Relaxed crystal structures

Ca3PbTi4O12 (Pm), relaxed in r2SCAN:
{"group": "Pm", "cell": {"a": 5.446, "b": 7.686, "c": 5.499, "beta": 89.84}, "sites": [["Ca", "1a", 0, 0, 0], ["Ca", "1a", 0.4867, 0, 0.5082], ["Ca", "1b", 0.4921, 0.5, 0.5725], ["Pb", "1b", 0.9905, 0.5, 0.0458], ["Ti", "2c", 0.4939, 0.2442, 0.035], ["Ti", "2c", 0.9861, 0.2471, 0.5302], ["O", "1a", 0.5696, 0, 0.0803], ["O", "1a", 0.9266, 0, 0.5619], ["O", "1b", 0.0611, 0.5, 0.563], ["O", "1b", 0.452, 0.5, 0.0286], ["O", "2c", 0.2095, 0.2093, 0.2703], ["O", "2c", 0.2826, 0.2084, 0.7721], ["O", "2c", 0.7024, 0.2831, 0.3492], ["O", "2c", 0.7785, 0.2672, 0.8368]]}

CaSO4 (Cmcm), relaxed in r2SCAN0:
{"group": "Cmcm", "cell": {"a": 6.972, "b": 6.188, "c": 6.978}, "sites": [["Ca", "4c", 0, 0.1496, 0.25], ["S", "4c", 0, 0.6536, 0.25], ["O", "8f", 0, 0.2044, 0.5819], ["O", "8g", 0.1694, 0.5137, 0.25]]}

Ca2GeO4 (I41/acd), relaxed in r2SCAN:
{"group": "I4_1/acd", "origin": 2, "cell": {"a": 5.226, "c": 23.864}, "sites": [["Ca", "16d", 0, 0.25, 0.5507], ["Ge", "8a", 0, 0.25, 0.375], ["O", "16d", 0, 0.25, 0.455], ["O", "16f", 0.2105, 0.4605, 0.125]]}

K3Ca2BiO6 (C2/m), relaxed in r2SCAN:
{"group": "C2/m", "cell": {"a": 5.954, "b": 10.303, "c": 6.474, "beta": 107.94}, "sites": [["K", "2a", 0, 0, 0], ["K", "4g", 0, 0.3289, 0], ["Ca", "4h", 0, 0.1665, 0.5], ["Bi", "2d", 0, 0.5, 0.5], ["O", "4i", 0.2611, 0, 0.6914], ["O", "8j", 0.2158, 0.348, 0.6907]]}

CaSO4 (Cmcm), relaxed in r2SCAN:
{"group": "Cmcm", "cell": {"a": 5.348, "b": 8.209, "c": 7.555}, "sites": [["Ca", "4a", 0, 0, 0], ["S", "4c", 0, 0.3683, 0.25], ["O", "8f", 0, 0.2708, 0.0875], ["O", "8g", 0.2276, 0.4737, 0.25]]}
